Relaxed surfaces of Ti5Cu4 (I4/mmm)

Miller indices refer to the conventional cell with roughly a = 3.1 Å, c = 27.2 Å. A slab's termination, or an adsorbate's site, needn't be the most stable one. Unless it was free, the lattice is the bulk crystal's, which may come from another functional.

A (110) slab (16 Cu and 20 Ti atoms), relaxed in r2SCAN:
36
Lattice="4.3668 0 0 -2.1834 13.6404 0 0 0 21.2502" pbc="T T F"
Ti 2.183 1.895 7.344
Ti 0 11.745 7.344
Cu 2.183 4.553 7.392
Cu 0 9.087 7.392
Ti 0 0 7.504
Cu 0 3.206 7.452
Ti 0 5.877 7.454
Ti 2.183 7.763 7.454
Cu 2.183 10.434 7.452
Ti 2.183 0 9.308
Ti 0 1.69 9.524
Cu 2.183 3.167 9.517
Ti 2.183 5.975 9.508
Ti 0 7.666 9.508
Cu 0 10.473 9.517
Ti 2.183 11.95 9.524
Cu 0 4.494 9.591
Cu 2.183 9.147 9.591
Ti 2.183 1.69 11.726
Cu 0 3.167 11.733
Cu 2.183 4.494 11.659
Ti 0 5.975 11.742
Ti 2.183 7.666 11.742
Cu 0 9.147 11.659
Cu 2.183 10.473 11.733
Ti 0 11.95 11.726
Ti 0 0 11.942
Ti 2.183 0 13.746
Cu 2.183 3.206 13.798
Ti 2.183 5.877 13.796
Ti 0 7.763 13.796
Cu 0 10.434 13.798
Ti 0 1.895 13.906
Cu 0 4.553 13.858
Cu 2.183 9.087 13.858
Ti 2.183 11.745 13.906

A (110) slab with Cl added as an adsorbate (1 Cl, 32 Cu and 40 Ti atoms), relaxed in r2SCAN with the first 36 atoms held:
73
Lattice="8.7336 0 0 -2.1834 13.6404 0 0 0 21.2502" pbc="T T F"
Ti 2.183 1.895 6.094
Ti 6.55 1.895 6.094
Cu 2.183 4.553 6.142
Cu 6.55 4.553 6.142
Cu 0 9.087 6.142
Cu 4.367 9.087 6.142
Ti 0 11.745 6.094
Ti 4.367 11.745 6.094
Cu 0 3.206 6.202
Cu 4.367 3.206 6.202
Ti 0 5.877 6.204
Ti 4.367 5.877 6.204
Ti 2.183 7.763 6.204
Ti 6.55 7.763 6.204
Cu 2.183 10.434 6.202
Cu 6.55 10.434 6.202
Ti 0 0 6.254
Ti 4.367 0 6.254
Ti 2.183 0 8.058
Ti 6.55 0 8.058
Ti 0 1.69 8.274
Ti 4.367 1.69 8.274
Cu 2.183 3.167 8.267
Cu 6.55 3.167 8.267
Cu 0 4.494 8.341
Cu 4.367 4.494 8.341
Ti 2.183 5.975 8.258
Ti 6.55 5.975 8.258
Ti 0 7.666 8.258
Ti 4.367 7.666 8.258
Cu 2.183 9.147 8.341
Cu 6.55 9.147 8.341
Cu 0 10.473 8.267
Cu 4.367 10.473 8.267
Ti 2.183 11.95 8.274
Ti 6.55 11.95 8.274
Cu 2.183 4.49 10.411
Cu 6.551 4.487 10.41
Cu 0 9.153 10.41
Cu 4.367 9.151 10.411
Ti 2.188 1.684 10.477
Ti 6.545 1.683 10.476
Cu 0 3.148 10.488
Cu 4.366 3.163 10.484
Ti -0.001 5.969 10.493
Ti 4.368 5.975 10.494
Ti 2.182 7.665 10.494
Ti 6.551 7.672 10.493
Cu 2.184 10.478 10.484
Cu 6.55 10.492 10.488
Ti 0.005 11.957 10.476
Ti 4.362 11.957 10.477
Ti 0 0 10.645
Ti 4.367 0 10.697
Ti 2.179 0 12.523
Ti 6.554 0 12.523
Cu 2.178 3.187 12.546
Cu 6.557 3.187 12.546
Ti 2.181 5.873 12.543
Ti 6.553 5.873 12.539
Ti -0.002 7.768 12.539
Ti 4.369 7.768 12.543
Cu -0.007 10.453 12.546
Cu 4.372 10.453 12.546
Cu 0 4.529 12.598
Cu 4.367 4.539 12.603
Cu 2.183 9.102 12.603
Cu 6.55 9.112 12.598
Ti 0 1.849 12.707
Ti 4.367 1.872 12.651
Ti 2.183 11.768 12.651
Ti 6.55 11.791 12.707
Cl 0 0 14.388

A (110) slab with Cl added as an adsorbate (1 Cl, 32 Cu and 40 Ti atoms), relaxed in r2SCAN with the first 36 atoms held:
73
Lattice="8.7336 0 0 -2.1834 13.6404 0 0 0 21.2502" pbc="T T F"
Ti 2.183 1.895 6.094
Ti 6.55 1.895 6.094
Cu 2.183 4.553 6.142
Cu 6.55 4.553 6.142
Cu 0 9.087 6.142
Cu 4.367 9.087 6.142
Ti 0 11.745 6.094
Ti 4.367 11.745 6.094
Cu 0 3.206 6.202
Cu 4.367 3.206 6.202
Ti 0 5.877 6.204
Ti 4.367 5.877 6.204
Ti 2.183 7.763 6.204
Ti 6.55 7.763 6.204
Cu 2.183 10.434 6.202
Cu 6.55 10.434 6.202
Ti 0 0 6.254
Ti 4.367 0 6.254
Ti 2.183 0 8.058
Ti 6.55 0 8.058
Ti 0 1.69 8.274
Ti 4.367 1.69 8.274
Cu 2.183 3.167 8.267
Cu 6.55 3.167 8.267
Cu 0 4.494 8.341
Cu 4.367 4.494 8.341
Ti 2.183 5.975 8.258
Ti 6.55 5.975 8.258
Ti 0 7.666 8.258
Ti 4.367 7.666 8.258
Cu 2.183 9.147 8.341
Cu 6.55 9.147 8.341
Cu 0 10.473 8.267
Cu 4.367 10.473 8.267
Ti 2.183 11.95 8.274
Ti 6.55 11.95 8.274
Cu 4.364 3.147 10.43
Cu 2.198 4.52 10.435
Cu 6.542 4.502 10.408
Cu 0.009 9.138 10.408
Cu 4.353 9.12 10.436
Cu 2.186 10.493 10.43
Ti 2.18 1.691 10.466
Ti 6.556 1.687 10.471
Cu 0.003 3.176 10.483
Ti 0.005 5.966 10.492
Ti 4.369 6.001 10.524
Ti 2.182 7.639 10.524
Ti 6.546 7.674 10.492
Cu 6.547 10.464 10.483
Ti 4.37 11.95 10.466
Ti -0.005 11.953 10.471
Ti 0 0 10.691
Ti 4.367 0 10.667
Ti 2.178 0.005 12.488
Cu 2.187 3.192 12.539
Cu 6.571 3.203 12.543
Cu 4.398 4.466 12.517
Ti 6.552 5.886 12.545
Ti -0.001 7.754 12.545
Cu 2.152 9.174 12.517
Cu -0.02 10.437 12.543
Cu 4.364 10.449 12.539
Ti 4.373 13.635 12.488
Ti 4.376 1.864 12.626
Cu 0.021 4.563 12.612
Cu 6.53 9.077 12.612
Ti 2.175 11.776 12.626
Ti 0.005 1.892 12.653
Ti 2.238 5.856 12.701
Ti 4.312 7.784 12.701
Ti 6.545 11.748 12.653
Cl 3.278 6.819 14.675

A (110) slab (32 Cu and 40 Ti atoms), relaxed in HSE06+D4 with the first 36 atoms held:
72
Lattice="8.7336 0 0 -2.1834 13.6404 0 0 0 21.2502" pbc="T T F"
Ti 2.183 1.895 6.094
Ti 6.55 1.895 6.094
Cu 2.183 4.553 6.142
Cu 6.55 4.553 6.142
Cu 0 9.087 6.142
Cu 4.367 9.087 6.142
Ti 0 11.745 6.094
Ti 4.367 11.745 6.094
Cu 0 3.206 6.202
Cu 4.367 3.206 6.202
Ti 0 5.877 6.204
Ti 4.367 5.877 6.204
Ti 2.183 7.763 6.204
Ti 6.55 7.763 6.204
Cu 2.183 10.434 6.202
Cu 6.55 10.434 6.202
Ti 0 0 6.254
Ti 4.367 0 6.254
Ti 2.183 0 8.058
Ti 6.55 0 8.058
Ti 0 1.69 8.274
Ti 4.367 1.69 8.274
Cu 2.183 3.167 8.267
Cu 6.55 3.167 8.267
Cu 0 4.494 8.341
Cu 4.367 4.494 8.341
Ti 2.183 5.975 8.258
Ti 6.55 5.975 8.258
Ti 0 7.666 8.258
Ti 4.367 7.666 8.258
Cu 2.183 9.147 8.341
Cu 6.55 9.147 8.341
Cu 0 10.473 8.267
Cu 4.367 10.473 8.267
Ti 2.183 11.95 8.274
Ti 6.55 11.95 8.274
Cu 2.183 4.483 10.404
Cu 6.55 4.483 10.404
Cu 0 9.157 10.404
Cu 4.367 9.157 10.404
Ti 2.183 1.669 10.473
Ti 6.55 1.669 10.473
Cu 0 3.168 10.477
Cu 4.366 3.168 10.477
Ti 0 5.988 10.476
Ti 4.367 5.988 10.476
Ti 2.183 7.653 10.476
Ti 6.55 7.653 10.476
Cu 2.184 10.472 10.477
Cu 6.55 10.472 10.477
Ti 0 11.971 10.473
Ti 4.367 11.971 10.473
Ti 0 0 10.685
Ti 4.367 0 10.685
Ti 2.183 0 12.457
Ti 6.55 0 12.457
Ti 2.183 5.896 12.491
Ti 6.55 5.896 12.491
Ti 0 7.744 12.491
Ti 4.367 7.744 12.491
Ti 0.001 1.847 12.621
Ti 4.367 1.847 12.621
Cu 2.184 3.194 12.551
Cu 6.551 3.194 12.551
Cu 0 4.557 12.611
Cu 4.367 4.557 12.611
Cu 2.183 9.083 12.611
Cu 6.55 9.083 12.611
Cu -0.001 10.446 12.551
Cu 4.366 10.446 12.551
Ti 2.183 11.793 12.621
Ti 6.55 11.793 12.621

A (110) slab with Cl added as an adsorbate (1 Cl, 32 Cu and 40 Ti atoms), relaxed in HSE06+D4 with the first 36 atoms held:
73
Lattice="8.7336 0 0 -2.1834 13.6404 0 0 0 21.2502" pbc="T T F"
Ti 2.183 1.895 6.094
Ti 6.55 1.895 6.094
Cu 2.183 4.553 6.142
Cu 6.55 4.553 6.142
Cu 0 9.087 6.142
Cu 4.367 9.087 6.142
Ti 0 11.745 6.094
Ti 4.367 11.745 6.094
Cu 0 3.206 6.202
Cu 4.367 3.206 6.202
Ti 0 5.877 6.204
Ti 4.367 5.877 6.204
Ti 2.183 7.763 6.204
Ti 6.55 7.763 6.204
Cu 2.183 10.434 6.202
Cu 6.55 10.434 6.202
Ti 0 0 6.254
Ti 4.367 0 6.254
Ti 2.183 0 8.058
Ti 6.55 0 8.058
Ti 0 1.69 8.274
Ti 4.367 1.69 8.274
Cu 2.183 3.167 8.267
Cu 6.55 3.167 8.267
Cu 0 4.494 8.341
Cu 4.367 4.494 8.341
Ti 2.183 5.975 8.258
Ti 6.55 5.975 8.258
Ti 0 7.666 8.258
Ti 4.367 7.666 8.258
Cu 2.183 9.147 8.341
Cu 6.55 9.147 8.341
Cu 0 10.473 8.267
Cu 4.367 10.473 8.267
Ti 2.183 11.95 8.274
Ti 6.55 11.95 8.274
Cu 2.183 4.483 10.405
Cu 6.551 4.48 10.404
Cu -0.001 9.16 10.404
Cu 4.367 9.157 10.405
Ti 0 0 10.496
Ti 2.184 1.668 10.463
Ti 6.55 1.668 10.463
Cu 0 3.16 10.468
Cu 4.366 3.173 10.472
Ti -0.001 5.983 10.472
Ti 4.368 5.99 10.473
Ti 2.182 7.65 10.473
Ti 6.551 7.657 10.472
Cu 2.184 10.467 10.472
Cu 6.55 10.48 10.468
Ti 0 11.972 10.463
Ti 4.367 11.972 10.463
Ti 4.367 0 10.704
Ti 2.204 0.001 12.466
Ti 6.529 -0.001 12.466
Cu 2.176 3.175 12.548
Cu 6.558 3.176 12.55
Ti 2.185 5.895 12.487
Ti 6.549 5.895 12.481
Ti 0.001 7.745 12.481
Ti 4.366 7.745 12.487
Cu -0.008 10.464 12.55
Cu 4.374 10.465 12.548
Ti 0 1.8 12.61
Ti 4.369 1.847 12.606
Cu 0 4.538 12.59
Cu 4.368 4.55 12.607
Cu 2.183 9.09 12.607
Cu 6.55 9.102 12.59
Ti 2.182 11.793 12.606
Ti 6.551 11.84 12.61
Cl 0 0 14.294
